Relaxed structures: amorphous Si80Y14Mg6 oxynitride with 50% N

A learned potential made each cell by melting and quenching, and DFT then relaxed it at 0 K.

A cell of the glass, with its volume free (Mg2N30O30Si32Y6), relaxed in r2SCAN+rVV10:
100
Lattice="10.783 0 0 0 10.783 0 0 0 10.783" pbc="T T T"
O 2.812 0.824 -0.001
Si 10.175 0.624 0.097
O 4.471 3.269 0.125
O 8.572 3.967 0.229
N 6.978 9.175 0.153
O 5.133 7.11 0.357
Si 8.255 8.098 0.433
N 8.574 0.726 0.479
Si 3.489 6.487 0.611
Si 7.053 0.074 0.7
O 1.661 2.994 1.075
N 7.707 6.658 1.14
O 2.728 7.769 1.182
Si 7.917 4.938 1.299
O 9.414 8.753 1.382
N 6.252 4.743 1.534
O 0.065 0.942 1.606
Si 4.77 3.878 1.626
Si 6.069 6.451 1.647
Y 4.133 0.418 1.696
N 3.856 5.38 1.862
N 6.367 0.047 2.228
Si 1.194 1.963 2.219
Y 8.871 2.164 2.24
Si 10.419 8.154 2.501
N 4.677 2.621 2.734
O 8.618 4.488 2.727
Si 2.479 8.321 2.711
N 0.938 9.042 2.849
O 3.461 9.589 3.011
O 2.287 1.226 3.091
N 10.173 6.669 3.077
N 5.567 7.133 3.125
O 0.156 2.793 3.223
Si 4.075 6.204 3.413
Si 6.961 0.09 3.785
O 8.386 0.91 3.783
N 2.713 7.041 3.777
Si 9.153 5.601 3.899
Mg 1.917 10.374 4.04
Mg 0.993 6.088 4.243
Si 4.838 2.137 4.29
O 4.37 4.987 4.43
Si 6.628 7.6 4.429
N 7.321 9.248 4.518
Si 0.287 3.482 4.73
N 7.819 6.34 4.672
N 5.914 1.004 4.846
O 1.845 4.102 4.773
N 10.096 4.75 4.968
Si 3.38 4.255 5.47
O 9.895 8.676 5.456
N 3.991 2.673 5.681
O 0.132 2.202 5.755
Si 8.473 9.422 5.831
N 1.848 9.582 5.882
O 1.052 6.982 5.995
N 5.862 7.131 5.965
O 8.991 0.155 6.202
O 6.474 4.308 6.221
Si 7.097 5.801 6.162
Si 0.534 8.546 6.243
Si 9.815 1.429 6.738
Y 6.222 2.256 6.889
N 3.197 5.107 6.904
O 4.661 9.477 6.879
Si 2.099 6.367 7.137
Si 5.886 8.407 7.1
Si 3.027 9.274 7.079
N 7.599 8.865 7.208
Y 2.555 1.934 7.425
O 8.698 2.402 7.379
O 2.962 7.7 7.592
O 0.235 0.89 7.74
N 7.922 5.993 7.676
N 0.208 8.809 7.908
O 0.951 5.905 8.184
Si 7.812 7.546 8.345
N 2.498 10.436 8.296
Y 4.847 5.388 8.528
Si 0.783 10.326 8.49
N 4.462 1.439 8.649
N 6.004 7.672 8.725
Y 8.43 4.054 8.837
N 6.238 3.515 8.905
O 1.987 3.078 9.035
Si 10.495 8.408 9.513
Si 3.625 0.15 9.559
N 8.904 7.808 9.642
Si 5.34 2.377 9.811
Si 1.305 5.925 9.763
N 2.994 5.886 9.939
N 0.033 10.081 10.01
O 10.62 2.065 10.148
Si 5.579 8.567 10.173
N 4.396 9.645 10.239
Si 1.07 3.14 10.334
O 0.627 7.322 10.311
O 0.441 4.67 10.363
O 6.028 1.191 10.747

A cell of the glass, with its volume free (Mg2N30O30Si32Y6), relaxed in r2SCAN+rVV10:
100
Lattice="10.763 0 0 0 10.763 0 0 0 10.763" pbc="T T T"
O 5.153 0.141 0.244
O 2.542 0.229 0.246
N 3.748 2.65 0.223
O 5.955 4.559 0.168
N 2.026 5.033 0.196
N 3.652 7.254 0.235
Si 2.191 3.321 0.556
O 8.141 5.869 0.625
Si 5.196 7.567 0.731
O 7.59 10.009 0.683
Si 9.592 5.098 0.855
Si 4.921 3.638 1.094
Mg 7.565 2.511 1.232
N 10.442 0.675 1.325
Si 10.731 2.366 1.303
N 9.407 3.478 1.337
Si 2.851 6.073 1.275
O 10.307 8.145 1.741
Y 8.124 8.273 1.7
N 3.985 4.943 1.849
N 1.53 2.815 2.12
N 5.884 7.67 2.141
N 5.806 2.73 2.201
O 10.313 5.622 2.243
Y 2.486 0.232 2.498
N 1.992 6.906 2.587
Si 0.25 7.076 2.679
Si 10.024 0.285 2.958
O 8.597 10.145 3.245
O 9.707 1.785 3.513
Si 4.393 4.958 3.514
N 4.458 0.72 3.577
Si 6.088 6.759 3.553
O 0.538 10.243 3.583
Si 5.082 2.258 3.707
N 6.128 5.011 3.672
N 7.697 7.216 3.765
Si 2.079 3.032 3.868
Y 9.825 3.888 3.937
Si 3.007 7.575 3.907
N 3.25 9.237 3.914
N 3.741 3.46 4.029
N 4.366 6.606 4.061
N 10.422 7.123 4.335
O 1.919 1.525 4.455
O 1.067 4.098 4.523
O 6.131 9.518 4.487
Si 7.681 9.979 4.621
Si 4.582 10.158 4.605
Si 8.766 7.266 5.012
N 5.996 2.569 5.215
O 8.039 3.771 5.221
Si 6.45 4.274 5.151
O 2.187 7.222 5.332
O 7.727 0.566 5.475
O 8.532 8.892 5.53
Y 1.753 10.419 5.524
Si 0.64 7.185 5.659
Si 7.726 2.176 5.884
O 9.438 2.226 6.19
N 4.117 10.452 6.249
N 8.774 6.281 6.341
N 6.058 5.32 6.444
O 10.592 10.569 6.455
N 0.164 7.933 6.992
Si 10.162 1.171 7.158
Mg 4.974 1.762 7.161
Si 7.397 6.128 7.22
O 7.232 2.175 7.491
O 7.039 7.765 7.683
Y 9.022 9.23 7.693
O 0.685 1.931 7.893
O 2.099 9.596 7.934
Si 3.759 10.051 7.87
O 4.729 3.416 8.021
Si 5.41 4.805 7.976
Si 1.056 8.35 8.32
N 9.243 0.614 8.485
O 0.897 4.51 8.493
O 4.353 5.89 8.649
N 4.397 8.553 8.584
N 3.958 0.726 8.691
N 7.039 5.257 8.683
Si 8.193 1.931 8.849
Si 6.077 8.4 8.845
Si 0.19 3.12 8.934
O 9.319 3.182 8.986
N 1.867 7.037 9.03
O 6.757 9.88 9.023
Si 3.571 7.162 9.236
O 10.681 8.997 9.294
Si 1.094 5.628 9.662
Y 0.494 0.189 10.074
N 7.251 1.671 10.189
N 6.329 7.399 10.248
Si 3.883 0.979 10.337
Si 6.906 5.705 10.285
O 10.36 5.748 10.32
Si 6.703 0.106 10.445
N 0.8 2.62 10.474

A cell of the glass, with its volume free (Mg2N30O30Si32Y6), relaxed in r2SCAN+rVV10:
100
Lattice="10.7384 0 0 0 10.7384 0 0 0 10.7384" pbc="T T T"
N 7.318 1.959 0.13
N 0.472 4.33 0.086
Si 3.423 1.823 0.237
O 2.602 6.103 0.158
N 6.443 10.065 0.19
O 3.815 0.205 0.268
Si 0.857 5.953 0.278
O 4.156 8.215 0.281
O 9.663 0.774 0.574
Si 7.504 8.744 0.565
Si 4.848 9.902 0.911
Si 3.215 7.136 1.334
O 10.736 8.991 1.378
O 5.791 4.272 1.584
Si 7.328 4.88 1.636
O 8.361 3.545 1.849
Si 7.709 2.027 1.907
N 3.645 2.36 1.877
N 0.325 6.333 1.861
N 2.3 8.285 2.156
O 7.58 8.752 2.184
Y 10.576 0.311 2.398
Si 0.713 7.861 2.449
Si 5.06 3.124 2.485
Y 10.582 4.146 2.452
N 4.916 9.47 2.485
O 6.245 2.03 2.648
N 3.963 6.279 2.556
O 1.063 2.022 2.83
N 7.745 5.929 2.813
N 8.672 1.276 3.07
O 2.015 4.173 3.165
Si 2.582 2.554 3.268
Si 6.375 9.113 3.254
Si 3.361 5.084 3.54
N 4.345 3.726 3.917
Y 3.72 8.187 3.91
O 0.378 8.304 4.079
O 6.65 10.451 4.135
O 9.057 9.721 4.191
Si 8.147 5.412 4.328
O 5.987 7.95 4.326
Si 8.098 0.357 4.378
O 9.503 4.465 4.368
O 0.552 0.047 4.694
N 2.677 1.616 4.888
O 2.73 5.788 4.9
Si 10.366 9.435 5.067
O 7.101 4.426 5.204
Si 1.124 1.302 5.609
O 8.433 6.564 5.576
Mg 5.309 3.897 5.741
O 0.28 2.639 5.865
N 8.275 0.936 5.957
Y 8.738 3.093 6.052
N 3.812 7.763 6.149
Si 3.748 1.231 6.165
Si 3.213 6.22 6.398
Y 6.277 7.365 6.426
N 4.113 10.41 6.7
O 4.501 5.316 6.836
N 10.009 9.7 6.755
N 4.512 2.443 6.935
Mg 0.81 4.219 7.038
O 1.415 0.595 7.092
Si 9.027 6.176 7.133
N 6.995 9.436 7.076
O 9.665 4.682 7.245
Si 8.375 10.448 7.165
O 10.326 7.135 7.348
Si 3.426 8.907 7.292
N 2.018 5.979 7.589
N 1.776 8.736 7.718
Si 5.584 10.097 7.707
Si 0.652 10.012 7.779
N 7.659 6.41 8.053
Si 0.997 7.217 8.16
N 6.673 3.3 8.4
Si 5.278 2.282 8.468
O 1.744 3.481 8.549
N 4.737 8.736 8.465
N 5.775 0.68 8.713
N 8.438 0.327 8.842
Y 3.545 4.697 8.989
O 10.383 2.163 9.217
O 5.218 6.157 9.315
N 0.2 10.113 9.432
Si 7.015 6.147 9.546
Si 9.858 0.708 9.732
Si 7.033 0.55 9.849
N 4.293 2.73 9.824
Si 5.163 7.76 9.776
Si 0.906 3.021 9.858
Si 7.24 3.381 9.936
N 0.512 7.284 9.867
N 6.676 7.52 10.506
O 8.904 8.724 10.515
Si 10.522 8.75 10.454
N 7.558 4.912 10.594
O 1.81 1.901 10.673

A cell of the glass, with its volume free (Mg2N30O30Si32Y6), relaxed in r2SCAN+rVV10:
100
Lattice="10.6721 0 0 0 10.6721 0 0 0 10.6721" pbc="T T T"
O 7.457 9.838 0.396
N 5.934 7.545 0.728
Y 5.846 0.699 0.879
Si 6.975 3.503 0.859
Si 0.309 4.265 0.908
N 5.355 2.861 0.985
N 7.953 2.118 1.236
N 8.697 7.505 1.156
Si 2.033 2.093 1.26
Si 7.257 8.475 1.29
O 4.439 5.343 1.492
O 10.367 5.488 1.711
Si 5.834 6.17 1.706
N 2.538 0.548 1.783
N 0.553 2.814 1.756
O 2.948 3.295 1.776
O 9.798 0.442 1.876
N 7.125 4.92 1.852
Si 4.438 3.784 2.043
Y 0.747 9.605 1.983
Si 9.596 6.736 2.428
Si 8.829 1.567 2.623
N 5.171 0.04 2.936
O 7.21 8.978 2.872
O 10.595 7.847 3.045
Si 3.515 10.575 3.083
O 2.88 8.95 3.151
N 6.015 6.446 3.415
Si 0.567 3.033 3.51
Si 7.332 5.282 3.526
N 9.537 2.811 3.632
O 1.321 4.495 3.611
O 4.682 3.691 3.681
Si 6.583 10.246 3.743
N 7.911 0.72 3.831
N 8.864 6.07 3.861
O 0.369 10.303 4.023
O 3.251 6.31 4.111
N 1.476 2.16 4.585
N 7.187 3.915 4.607
Si 4.816 6.659 4.6
Si 2.103 5.345 4.719
N 3.016 0.007 4.819
Mg 10.238 8.702 4.777
Si 1.36 0.542 4.886
Si 3.008 8.916 4.862
Si 8.677 3.204 5.059
Si 5.525 3.858 5.108
O 0.781 6.175 5.233
Si 9.823 5.868 5.308
N 4.535 8.234 5.307
Si 8.164 0.404 5.526
N 6.672 10.127 5.494
O 1.609 8.417 5.613
N 5.319 5.463 5.7
O 9.622 4.347 5.806
O 2.723 4.614 6.044
O 9.33 9.959 6.083
N 8.724 1.922 6.211
O 5.048 2.843 6.272
Si 5.779 8.942 6.391
O 1.004 0.384 6.492
Y 2.879 2.307 6.528
N 9.728 7.148 6.475
N 6.765 7.585 6.76
Si 0.923 7.495 6.928
Si 6 6.029 7.162
Si 10.473 10.288 7.323
Si 8.255 7.13 7.469
Si 9.705 2.174 7.68
Si 3.076 5.351 7.671
N 7.598 5.511 7.69
O 0.661 2.691 7.818
N 2.004 6.606 7.776
N 0.478 8.865 7.947
N 5.124 9.401 7.864
N 4.681 5.857 8.238
O 3.687 1.101 8.3
N 9.723 0.648 8.37
N 2.944 3.807 8.431
O 8.978 3.249 8.612
Si 4.961 0.145 8.709
Si 8.111 4.564 9.015
O 8.558 7.825 8.952
Y 5.057 3.185 9.064
O 6.148 1.187 9.157
Si 1.521 3.281 9.156
Y 4.479 7.885 9.535
Si 0.902 8.672 9.577
N 6.872 4.029 9.938
O 9.07 5.508 9.928
O 2.469 8.687 9.962
Mg 2.589 0.052 10.146
N 0.771 4.398 10.073
Si 9.241 7.058 10.247
O 4.502 10.24 10.224
O 1.955 1.965 10.25
O 0.154 7.435 10.301
O 0.446 10.027 10.435
Y 9.042 0.565 10.471
